Relaxed crystal structures

UAsTe (I4/mmm), relaxed in r2SCAN:
{"group": "I4/mmm", "cell": {"a": 4.17, "c": 17.978}, "sites": [["U", "4e", 0, 0, 0.1211], ["As", "4c", 0, 0.5, 0], ["Te", "4e", 0, 0, 0.3127]]}
